Relaxed point defects in CuAuGa2O4 (P-6m2)

Each is one defect in a periodic cell, named by the atoms that it adds and removes. Nearby atoms may have rearranged, and its site needn't be the most stable one. Unless it was free, the lattice is the bulk crystal's, which may come from another functional.

Cu in place of one Ga atom (Au12Cu13Ga23O48, charge -1, atomic moments summing to 1 μB), loosely relaxed in r2SCAN:
96
Lattice="8.9573 5.1715 0 0 10.3431 0 0 0 11.8785" pbc="T T T"
Cu 0.003 1.75 0.021
Cu 2.993 1.727 0.002
Cu 1.485 4.297 0.01
Cu 4.485 4.308 0.006
Cu 2.987 6.901 0
Cu 5.964 6.899 0.002
Cu 4.477 9.478 0.006
Cu 7.473 9.469 0.01
Cu 5.974 12.073 0
O 2.995 1.733 1.844
O 7.348 4.261 1.808
O 2.994 6.883 1.847
O 5.96 6.905 1.844
O 1.61 9.431 1.807
O 5.962 12.054 1.847
O 8.956 12.058 1.837
O 0 1.761 1.86
O 1.489 4.306 1.857
O 4.46 4.309 1.853
O 4.497 9.48 1.853
O 7.466 9.477 1.857
Cu 0.001 0.003 2.823
Ga 1.493 7.781 2.833
Ga 7.465 12.953 2.834
Ga 1.492 2.567 2.876
Ga 4.479 2.586 2.855
Ga 0.001 5.174 2.854
Ga 2.982 5.172 2.854
Ga 5.981 5.172 2.858
Ga 7.467 7.738 2.876
Ga 4.48 7.758 2.856
Ga 2.978 10.343 2.857
Ga 5.976 10.344 2.854
O 1.491 6.044 3.841
O 4.464 6.034 3.849
O 0.001 8.609 3.82
O 4.495 11.205 3.849
O 7.469 11.215 3.842
O 0.002 3.46 3.862
O 2.993 3.461 3.853
O 7.369 6.078 3.886
O 2.999 8.61 3.859
O 5.967 8.632 3.855
O 1.588 11.247 3.886
O 5.961 13.782 3.859
Au 1.511 0.874 5.937
Au 0.005 3.449 5.944
Au 5.968 3.449 5.937
Au 2.988 3.455 5.94
Au 1.493 6.04 5.929
Au 4.47 6.036 5.935
Au 7.449 6.047 5.937
Au 2.985 8.617 5.937
Au 5.97 8.624 5.941
Au 4.486 11.203 5.935
Au 7.467 11.212 5.93
Au 8.956 13.817 5.9
O 1.492 0.863 8.035
O 0.002 3.446 8.041
O 2.985 3.447 8.04
O 5.97 3.447 8.03
O 1.494 6.03 8.03
O 4.479 6.033 8.034
O 7.469 6.035 8.035
O 0.001 8.621 8.013
O 2.991 8.618 8.029
O 5.976 8.619 8.038
O 4.482 11.204 8.034
O 7.466 11.201 8.029
Ga 1.493 2.582 9.03
Ga 0.002 5.17 9.026
Ga 2.987 5.17 9.027
Ga 5.973 5.171 9.02
Ga 1.492 7.758 9.011
Ga 4.48 7.756 9.025
Ga 7.468 7.754 9.03
Ga 0.002 10.341 9.022
Ga 2.987 10.342 9.02
Ga 5.974 10.342 9.027
Ga 4.48 12.928 9.026
Ga 7.468 12.929 9.011
O 0.002 1.721 10.041
O 1.493 4.309 10.034
O 4.481 4.31 10.03
O 0.001 6.897 10.019
O 2.984 6.896 10.025
O 5.972 6.894 10.028
O 1.495 9.477 10.016
O 4.479 9.48 10.029
O 7.467 9.48 10.034
O 2.989 12.065 10.029
O 5.976 12.067 10.025
O 7.464 14.649 10.017
Cu 7.392 4.272 11.866
Cu 1.564 9.446 11.865
Cu 8.955 12.066 11.872

Ga in place of one O atom (Au12Cu12Ga25O47, charge +1), loosely relaxed in r2SCAN:
96
Lattice="8.9573 5.1715 0 0 10.3431 0 0 0 11.8785" pbc="T T T"
Cu 4.489 4.315 0.02
Cu 2.999 6.936 0.018
Cu 1.473 9.52 0.003
Cu 4.479 9.458 0.013
Cu 5.999 12.083 0.017
Cu 8.942 12.084 0.013
Cu 2.965 1.75 0.053
Cu 1.502 4.259 0.053
Cu 0.566 1.961 1.156
O 5.975 6.925 1.836
O 1.572 9.516 1.848
O 7.538 9.527 1.837
O 7.507 14.648 1.842
O 4.529 4.333 1.864
O 1.567 4.364 1.891
O 0.062 6.93 1.857
O 3.042 6.935 1.86
O 4.54 9.512 1.857
O 3.076 12.095 1.892
O 6.039 12.097 1.86
Ga 0.077 0.047 2.841
Ga 6.028 5.201 2.845
Ga 7.558 7.788 2.809
Ga 0.065 5.217 2.872
Ga 3.058 5.223 2.88
Ga 1.556 7.79 2.871
Ga 4.541 7.795 2.885
Ga 3.064 10.369 2.88
Ga 6.037 10.372 2.864
Ga 4.566 12.958 2.886
Ga 7.531 12.958 2.88
Ga 1.604 2.648 3.098
O 7.54 6.077 3.79
O 6.061 8.641 3.826
O 0.067 8.671 3.836
O 0.047 3.502 3.894
O 3.093 3.503 3.913
O 1.556 6.074 3.871
O 4.549 6.066 3.859
O 3.05 8.649 3.862
O 1.572 11.211 3.906
O 4.554 11.231 3.872
O 7.528 11.236 3.857
O 6.042 13.83 3.861
Au 5.979 3.453 5.95
Au 4.481 6.04 5.946
Au 7.462 6.034 5.878
Au 0.014 8.622 5.921
Au 5.978 8.629 5.908
Au 0.01 3.479 5.964
Au 3.009 3.463 6.007
Au 1.504 6.045 5.969
Au 2.995 8.626 5.955
Au 1.522 11.194 5.977
Au 4.491 11.209 5.97
Au 7.476 11.215 5.953
O 4.408 6.006 8.035
O 7.38 5.989 7.967
O 2.928 8.602 8.046
O 5.9 8.614 8.004
O 8.931 8.624 8.033
O 1.472 11.189 8.045
O 7.415 11.177 8.046
O 8.911 13.746 8.015
O 5.909 13.752 8.038
O 2.934 3.423 8.087
O 1.448 6.007 8.069
O 4.426 11.187 8.07
Ga 7.399 7.75 8.883
Ga 8.91 15.472 8.916
Ga 1.439 2.563 9.049
Ga 5.904 5.137 8.987
Ga 1.443 7.735 9.042
Ga 4.413 7.737 8.997
Ga 5.921 10.323 9.04
Ga 8.907 10.323 9.05
Ga 7.41 12.894 9.008
Ga 4.424 2.558 9.059
Ga 2.929 5.147 9.061
Ga 2.936 10.319 9.054
O 8.84 6.843 9.897
O 7.414 4.284 10.003
O 5.912 6.873 9.996
O 4.435 9.446 10.045
O 7.411 9.429 10.021
O 1.42 9.469 10.033
O 8.902 12.052 10.046
O 2.919 1.699 10.082
O 1.431 4.271 10.082
O 4.438 4.293 10.055
O 2.941 6.881 10.054
O 5.927 12.047 10.054
Ga 7.994 6.458 11.554
Cu 5.683 6.955 11.864
Cu 7.487 9.444 11.87
Cu 7.428 14.46 11.868

Ga in place of one O atom (Au12Cu12Ga25O47, charge +3), loosely relaxed in r2SCAN:
96
Lattice="8.9573 5.1715 0 0 10.3431 0 0 0 11.8785" pbc="T T T"
Cu 0.061 1.76 0.019
Cu 2.912 1.764 0.014
O 3.022 6.913 1.841
O 4.536 9.431 1.815
O 8.924 12.097 1.842
O 7.424 14.608 1.834
O 0.069 1.734 1.921
O 2.911 1.737 1.911
O 1.496 4.34 1.855
O 4.471 4.297 1.861
O 6.014 6.875 1.851
O 7.476 9.483 1.854
O 1.483 9.561 1.875
O 5.933 12.048 1.854
Ga 8.846 5.167 2.715
Ga 1.495 7.716 2.72
Ga 3.104 10.331 2.653
Ga 2.997 5.193 2.85
Ga 4.536 7.725 2.827
Ga 8.952 10.374 2.842
Ga 7.413 12.903 2.832
Ga 4.474 2.587 2.876
Ga 1.49 2.685 2.896
Ga 5.951 5.161 2.862
Ga 7.468 7.766 2.871
Ga 5.997 10.335 2.863
O 7.482 6.011 3.843
O 1.499 6.076 3.837
O 2.926 8.67 3.812
O 4.445 11.169 3.831
O 3.009 3.496 3.88
O 4.493 6.043 3.859
O 5.972 8.613 3.861
O 0.071 8.678 3.863
O 8.931 8.694 3.868
O 7.459 11.227 3.867
O 5.975 13.775 3.873
Ga 1.591 9.528 5.002
Au 1.43 1.421 5.41
Au 7.528 6.019 5.939
Au 1.498 6.1 5.923
Au 6.056 8.596 5.949
Au 8.925 8.766 5.946
Au 4.388 11.156 5.927
Au 3.02 3.529 5.963
Au 4.585 5.932 5.954
Au 7.396 11.17 5.951
Au 8.673 13.626 6.037
Au 5.903 13.735 5.951
Au 3.342 8.329 6.082
O 1.485 0.865 8.009
O 2.992 3.449 8.007
O 1.494 6.038 8
O 4.493 6.016 8.026
O 7.47 6.03 8.006
O 5.977 8.6 8.018
O 8.947 8.632 7.998
O 4.46 11.194 7.996
O 7.45 11.196 8.01
O 5.958 13.768 8.007
O 2.985 8.593 8.099
O 8.938 13.764 8.064
Ga 0.023 0.024 8.994
Ga 1.486 2.55 8.987
Ga 0 5.158 9.023
Ga 2.983 5.155 9.027
Ga 5.978 5.161 9.024
Ga 7.466 7.751 9.032
Ga 5.958 10.333 9.011
Ga 2.948 10.368 8.997
Ga 4.468 12.914 9.034
Ga 1.487 7.737 9.063
Ga 4.488 7.746 9.077
Ga 7.447 12.918 9.059
O 2.987 1.735 10.038
O 1.489 4.289 10.006
O 4.482 4.295 10.024
O 7.46 4.31 10.009
O 2.986 6.858 10.034
O 5.978 6.883 10.03
O 8.943 6.911 10.039
O 1.478 9.468 10.033
O 4.476 9.49 10.009
O 7.458 9.479 10.018
O 8.945 12.039 10.024
O 5.961 12.052 10.022
Cu 4.532 9.461 11.839
Cu 7.426 14.629 11.848
Cu 1.493 4.286 11.861
Cu 4.474 4.284 11.875
Cu 3.018 6.867 11.867
Cu 6.003 6.879 11.874
Cu 7.462 9.475 11.869
Cu 1.469 9.562 11.87
Cu 5.943 12.047 11.871
Cu 8.917 12.054 11.863

Ga in place of one O atom (Au12Cu12Ga25O47, charge -1), loosely relaxed in r2SCAN:
96
Lattice="8.9573 5.1715 0 0 10.3431 0 0 0 11.8785" pbc="T T T"
Cu 4.479 4.312 0.027
Cu 3.009 6.908 0.035
Cu 5.779 6.905 0.038
Cu 4.477 9.449 0.028
Cu 7.491 9.461 0.017
Cu 1.42 9.61 0.029
Cu 6.013 12.073 0.031
Cu 8.926 12.072 0.028
Cu 7.431 14.546 0.05
Ga 8.147 6.51 0.666
O 1.479 4.476 1.823
O 3.155 11.968 1.826
O 4.438 4.282 1.872
O 5.746 6.84 1.914
O 2.913 6.893 1.885
O 4.428 9.436 1.878
O 1.414 9.451 1.873
O 7.401 9.473 1.853
O 5.954 12.023 1.882
O 8.897 12.049 1.881
O 7.37 14.541 1.926
Ga 1.399 2.525 2.407
Ga 2.933 5.145 2.903
Ga 5.884 5.128 2.904
Ga 1.43 7.727 2.87
Ga 4.391 7.735 2.92
Ga 7.407 7.684 2.891
Ga 2.936 10.324 2.862
Ga 5.92 10.298 2.87
Ga 8.914 10.305 2.877
Ga 4.439 12.895 2.908
Ga 7.408 12.865 2.911
Ga 8.875 15.463 2.961
O 1.418 0.889 3.74
O 8.944 8.545 3.744
O 2.911 3.399 3.781
O 1.431 6.024 3.896
O 4.395 5.996 3.917
O 7.379 5.97 3.925
O 2.918 8.611 3.879
O 5.935 8.577 3.874
O 4.45 11.149 3.894
O 7.423 11.152 3.885
O 5.912 13.742 3.901
O 8.908 13.749 3.9
Au 1.494 0.88 5.861
Au 0.006 3.447 5.857
Au 2.956 3.433 5.877
Au 5.948 3.438 5.98
Au 1.475 6.044 5.967
Au 4.444 6.02 5.989
Au 7.421 6.008 6.008
Au 2.975 8.63 5.968
Au 5.981 8.61 5.968
Au 4.485 11.184 5.964
Au 7.464 11.196 5.968
Au 8.956 13.801 5.988
O 0.026 3.519 7.982
O 3.037 3.486 8
O 1.534 6.088 8.044
O 1.564 11.209 7.983
O 4.541 11.223 8.041
O 6.006 3.477 8.065
O 4.511 6.056 8.067
O 7.484 6.053 8.098
O 3.028 8.642 8.059
O 6.017 8.645 8.063
O 0.039 8.656 8.071
O 7.501 11.245 8.057
Ga 1.536 2.621 8.905
Ga 4.525 2.615 9.017
Ga 0.043 5.203 9.014
Ga 3.026 5.206 9.03
Ga 4.518 7.787 9.044
Ga 3.028 10.375 9.021
Ga 0.052 0.054 9.051
Ga 6.01 5.2 9.082
Ga 1.531 7.797 9.062
Ga 7.53 7.786 9.052
Ga 6.016 10.364 9.05
Ga 7.504 12.96 9.05
O 0.121 1.796 9.939
O 1.543 4.361 10.002
O 1.53 9.531 10.05
O 7.515 9.506 10.045
O 3.062 12.097 10.002
O 4.504 4.33 10.052
O 0.038 6.918 10.053
O 3.015 6.931 10.06
O 5.973 6.936 10.054
O 4.513 9.511 10.054
O 6.013 12.085 10.056
O 7.497 14.649 10.062
Cu 1.078 2.19 11.775
Cu 3.354 11.957 11.849
Cu 1.519 4.564 11.851

Ga in place of one O atom (Au12Cu12Ga25O47, charge +2, atomic moments summing to 0.9 μB), loosely relaxed in r2SCAN:
96
Lattice="8.9573 5.1715 0 0 10.3431 0 0 0 11.8785" pbc="T T T"
Cu 2.993 6.846 0.032
Cu 5.968 6.919 0.004
Cu 8.939 6.908 0.002
Cu 1.378 9.566 0.026
O 4.438 4.337 1.837
O 1.465 4.406 1.822
O 7.427 4.362 1.847
O 4.516 9.505 1.821
O 7.44 9.547 1.842
O 5.93 12.114 1.843
O 8.925 12.147 1.848
O 2.914 1.779 1.854
O 2.964 6.969 1.883
O 5.937 6.955 1.856
O 8.938 6.955 1.879
O 1.413 9.623 1.879
Ga 3.035 10.378 2.64
Ga 1.453 2.729 2.761
Ga 5.923 5.212 2.816
Ga 1.452 7.827 2.838
Ga 7.414 7.826 2.845
Ga 8.921 10.436 2.835
Ga 7.42 12.981 2.839
Ga 4.451 2.639 2.859
Ga 2.962 5.242 2.854
Ga 8.864 5.231 2.866
Ga 4.46 7.801 2.894
Ga 5.966 10.401 2.852
O 2.954 3.511 3.84
O 8.89 8.736 3.837
O 2.909 8.784 3.768
O 4.425 11.24 3.824
O 5.946 3.473 3.861
O 4.466 6.039 3.85
O 1.46 6.099 3.858
O 7.378 6.091 3.856
O 5.938 8.683 3.872
O 7.433 11.272 3.865
O 8.917 13.843 3.868
Au 1.127 1.336 4.915
Ga 2.323 9.732 5.462
Au 2.925 3.389 5.924
Au 4.647 5.66 5.928
Au 1.45 6.013 5.933
Au 7.472 6.039 5.947
Au 8.898 8.723 5.931
Au 4.433 11.178 5.921
Au 7.46 11.225 5.94
Au 6.019 13.683 5.924
Au 0.012 8.622 5.958
Au 6.006 8.641 5.951
Au 3.42 7.855 6.268
O 2.993 3.38 7.98
O 4.512 5.936 8.031
O 1.506 5.989 8.012
O 7.475 5.994 8.008
O 0.03 8.566 8.02
O 5.979 8.569 8.024
O 8.953 8.582 7.988
O 1.514 11.137 8.023
O 4.484 11.15 7.992
O 7.484 11.165 7.997
O 5.999 13.723 7.982
O 2.982 8.573 8.243
Ga 1.496 2.492 8.962
Ga 0.018 5.114 9.017
Ga 2.997 5.096 9.015
Ga 5.996 5.114 9.03
Ga 7.476 7.714 9.024
Ga 0.044 10.321 8.984
Ga 5.982 10.302 9.007
Ga 4.492 12.871 8.999
Ga 7.484 12.889 9.023
Ga 1.498 7.705 9.112
Ga 4.49 7.711 9.126
Ga 2.958 10.327 9.054
O 1.502 4.234 9.989
O 4.5 4.233 10.007
O 5.987 6.847 10.035
O 8.944 6.875 10.026
O 7.479 9.449 10.008
O 4.525 9.478 10.042
O 3.016 12.048 10.023
O 5.992 12.028 10.002
O 8.956 12.007 10.027
O 7.48 14.614 10.004
O 3.001 6.774 10.072
O 1.453 9.441 10.087
Cu 1.488 4.318 11.838
Cu 2.959 1.772 11.862
Cu 4.461 4.271 11.858
Cu 7.467 4.326 11.858
Cu 4.572 9.493 11.863
Cu 7.448 9.501 11.86
Cu 5.952 12.069 11.858
Cu 8.926 12.075 11.873

Ga in place of one Cu atom (Au12Cu11Ga25O48, charge +1, atomic moments summing to 0.9 μB), loosely relaxed in r2SCAN:
96
Lattice="8.9573 5.1715 0 0 10.3431 0 0 0 11.8785" pbc="T T T"
Cu 2.932 1.738 0
Ga 0.335 2.292 0
Cu 4.488 4.322 0
Cu 1.535 4.397 0
Cu 0.001 6.898 0
Cu 2.976 6.871 0
Cu 5.908 6.895 -0.001
Cu 1.523 9.427 0
Cu 4.465 9.469 0
Cu 7.494 9.458 0
Cu 5.966 12.071 0
Cu 7.425 14.584 0
O 2.966 1.727 1.849
O 4.47 4.306 1.846
O 2.979 6.887 1.847
O 5.963 6.893 1.842
O 8.944 6.885 1.811
O 1.491 9.474 1.842
O 4.473 9.479 1.844
O 7.467 9.472 1.846
O 5.963 12.06 1.843
O 8.953 12.059 1.845
O 7.454 14.641 1.841
O 1.5 4.322 1.867
Ga 8.951 15.496 2.843
Ga 1.497 2.584 2.907
Ga 2.989 5.174 2.876
Ga 5.969 5.166 2.852
Ga 1.49 7.752 2.86
Ga 4.473 7.754 2.856
Ga 7.45 7.751 2.868
Ga 2.982 10.336 2.858
Ga 5.964 10.34 2.858
Ga 8.954 10.345 2.87
Ga 4.478 12.926 2.859
Ga 7.459 12.923 2.858
O 4.481 6.031 3.846
O 7.469 6.029 3.832
O 2.983 8.614 3.844
O 5.968 8.617 3.843
O 8.953 8.609 3.843
O 1.479 11.195 3.839
O 4.47 11.203 3.842
O 7.458 11.199 3.842
O 5.969 13.787 3.845
O 8.954 13.785 3.842
O 2.99 3.444 3.854
O 1.49 6.033 3.853
Au 2.986 3.435 5.939
Au 1.492 6.023 5.939
Au 4.481 6.022 5.939
Au 7.467 6.023 5.939
Au 2.983 8.608 5.939
Au 5.964 8.611 5.94
Au 8.952 8.608 5.94
Au 1.486 11.186 5.94
Au 4.469 11.199 5.939
Au 7.459 11.197 5.939
Au 5.968 13.779 5.939
Au 8.953 13.782 5.939
O 2.991 3.444 8.025
O 1.491 6.032 8.025
O 4.483 6.03 8.032
O 7.471 6.028 8.046
O 2.984 8.613 8.035
O 5.969 8.616 8.036
O 8.955 8.608 8.037
O 1.481 11.195 8.04
O 4.471 11.202 8.037
O 7.459 11.197 8.036
O 5.97 13.785 8.034
O 8.955 13.784 8.036
Ga 1.5 2.583 8.972
Ga 2.991 5.173 9.002
Ga 5.97 5.164 9.026
Ga 1.491 7.751 9.018
Ga 4.475 7.753 9.021
Ga 7.452 7.75 9.011
Ga 2.983 10.335 9.02
Ga 5.965 10.339 9.021
Ga 8.956 10.344 9.009
Ga 4.48 12.925 9.02
Ga 7.461 12.922 9.02
Ga 8.953 15.495 9.035
O 2.969 1.725 10.03
O 1.503 4.321 10.012
O 4.472 4.304 10.033
O 2.981 6.886 10.031
O 5.966 6.892 10.035
O 1.493 9.472 10.037
O 4.476 9.477 10.034
O 7.469 9.47 10.033
O 5.965 12.058 10.035
O 8.955 12.057 10.033
O 7.457 14.639 10.037
O 8.945 6.883 10.068

Ga in place of one Au atom (Au11Cu12Ga25O48, charge +2), loosely relaxed in r2SCAN:
96
Lattice="8.9573 5.1715 0 0 10.3431 0 0 0 11.8785" pbc="T T T"
O 0.022 1.715 1.869
O 2.958 1.713 1.873
O 1.495 4.312 1.858
O 4.47 4.304 1.857
O 7.464 4.31 1.857
O 0.002 6.91 1.856
O 2.989 6.905 1.856
O 5.981 6.89 1.855
O 1.492 9.505 1.869
O 4.477 9.484 1.855
O 7.472 9.484 1.854
O 5.962 12.066 1.857
Ga 0.003 5.177 2.849
Ga 1.497 7.76 2.847
Ga 4.487 7.759 2.848
Ga 7.468 7.761 2.849
Ga 7.46 12.929 2.847
Ga 1.492 2.591 2.869
Ga 4.475 2.584 2.851
Ga 2.986 5.175 2.852
Ga 5.97 5.17 2.852
Ga 8.954 5.172 2.851
Ga 2.99 10.342 2.858
Ga 5.974 10.341 2.853
O 0.005 3.443 3.866
O 2.98 3.436 3.874
O 5.973 3.45 3.867
O 1.497 6.038 3.864
O 4.481 6.034 3.863
O 7.481 6.035 3.869
O 0.007 8.63 3.876
O 2.984 8.628 3.868
O 5.975 8.62 3.859
O 4.47 11.206 3.867
O 7.47 11.214 3.862
O 1.491 11.195 4.002
Au 0.026 3.415 5.936
Au 2.942 3.379 5.936
Au 5.963 3.46 5.935
Au 1.494 6.044 5.935
Au 4.48 6.031 5.935
Au 7.546 6.044 5.935
Au 5.976 8.622 5.936
Au 0.031 8.692 5.936
Au 2.96 8.68 5.936
Ga 1.403 10.979 5.936
Au 4.42 11.216 5.936
Au 7.476 11.244 5.935
O 1.49 11.195 7.868
O 0.005 3.443 8.004
O 2.979 3.436 7.997
O 5.973 3.45 8.002
O 1.496 6.037 8.006
O 4.48 6.033 8.007
O 7.48 6.034 8.002
O 0.006 8.629 7.996
O 2.982 8.628 8.004
O 5.975 8.62 8.012
O 4.469 11.207 8.004
O 7.469 11.213 8.009
Ga 1.492 2.59 9
Ga 4.476 2.585 9.019
Ga 0.004 5.176 9.021
Ga 2.986 5.175 9.019
Ga 5.969 5.169 9.019
Ga 8.955 5.171 9.02
Ga 1.497 7.758 9.023
Ga 4.486 7.758 9.022
Ga 7.468 7.761 9.021
Ga 2.99 10.342 9.013
Ga 5.975 10.342 9.017
Ga 7.459 12.927 9.023
O 0.023 1.714 9.999
O 2.96 1.712 9.997
O 1.497 4.311 10.013
O 4.471 4.303 10.012
O 0.003 6.909 10.014
O 2.99 6.904 10.014
O 5.982 6.889 10.014
O 1.493 9.503 9.999
O 4.478 9.483 10.014
O 7.473 9.483 10.015
O 5.963 12.064 10.014
O 7.465 14.651 10.012
Cu 0.04 1.71 11.873
Cu 2.944 1.708 11.874
Cu 1.5 4.307 11.874
Cu 4.464 4.3 11.874
Cu 7.467 4.311 11.874
Cu 0.004 6.916 11.874
Cu 2.992 6.908 11.874
Cu 5.985 6.885 11.874
Cu 1.495 9.519 11.873
Cu 4.474 9.489 11.874
Cu 7.477 9.489 11.874
Cu 5.957 12.061 11.874

Au in place of one O atom (Au13Cu12Ga24O47, charge +1), loosely relaxed in r2SCAN:
96
Lattice="8.9573 5.1715 0 0 10.3431 0 0 0 11.8785" pbc="T T T"
Cu 4.465 4.315 0.025
Cu 1.755 4.782 0.039
Cu 3.032 6.948 0.032
Cu 5.968 6.871 0.023
Cu 1.46 9.476 0.037
Cu 4.469 9.467 0.018
Cu 7.434 9.498 0
Cu 5.961 12.049 0.025
Cu 8.947 12.061 0.026
Cu 7.452 14.616 0.04
Au 8.753 6.535 0.977
O 1.5 4.333 1.845
O 7.411 9.46 1.847
O 2.981 12.014 1.825
O 4.455 4.264 1.873
O 2.967 6.848 1.879
O 5.889 6.832 1.876
O 1.479 9.375 1.887
O 4.445 9.425 1.864
O 5.937 12.013 1.871
O 8.927 12.019 1.874
O 7.402 14.544 1.892
Ga 1.495 2.552 2.781
Ga 8.929 10.291 2.849
Ga 2.975 5.126 2.908
Ga 5.934 5.11 2.89
Ga 1.473 7.676 2.894
Ga 4.435 7.712 2.899
Ga 7.381 7.727 2.862
Ga 2.959 10.287 2.853
Ga 5.925 10.297 2.876
Ga 7.422 12.84 2.899
Ga 4.455 12.878 2.872
Ga 8.931 15.359 2.987
O 1.443 0.834 3.801
O 2.953 3.385 3.841
O 7.455 5.992 3.844
O 8.937 8.519 3.759
O 1.462 5.97 3.881
O 4.455 5.983 3.891
O 2.954 8.575 3.882
O 5.935 8.575 3.867
O 7.438 11.128 3.87
O 4.434 11.155 3.861
O 5.94 13.732 3.887
O 8.926 13.686 3.911
Au 2.981 3.434 5.924
Au 8.956 8.602 5.879
Au 1.488 11.184 5.902
Au 1.488 6.02 5.967
Au 4.476 6.022 5.976
Au 7.456 6.018 5.95
Au 2.981 8.609 5.973
Au 5.964 8.61 5.959
Au 4.47 11.191 5.956
Au 7.455 11.184 5.961
Au 5.962 13.775 5.976
Au 8.946 13.765 6
O 0.022 3.506 7.991
O 3.015 3.49 8.017
O 7.469 6.039 8.038
O 5.983 8.646 8.046
O 1.518 11.183 7.993
O 4.496 11.229 8.048
O 7.471 11.24 8.049
O 5.984 3.474 8.064
O 1.516 6.073 8.051
O 4.498 6.063 8.058
O 0.008 8.642 8.076
O 2.999 8.638 8.061
Ga 1.52 2.586 8.859
Ga 0.012 0.026 9.044
Ga 4.494 2.61 9.042
Ga 0.011 5.216 9.009
Ga 3.012 5.21 9.025
Ga 4.499 7.786 9.047
Ga 7.478 7.777 8.99
Ga 3.002 10.361 9.035
Ga 5.984 10.371 9.038
Ga 5.986 5.197 9.052
Ga 1.507 7.79 9.058
Ga 7.471 12.957 9.055
O 0.022 1.774 9.94
O 2.973 1.762 10.002
O 1.51 4.38 10.039
O 7.49 9.5 10.029
O 4.481 4.333 10.054
O 7.475 4.34 10.071
O 0.01 6.922 10.058
O 3.006 6.932 10.062
O 5.995 6.922 10.051
O 1.501 9.522 10.064
O 4.495 9.509 10.051
O 5.98 12.088 10.059
Cu 0.59 2.957 11.332
Cu 2.946 1.725 11.852
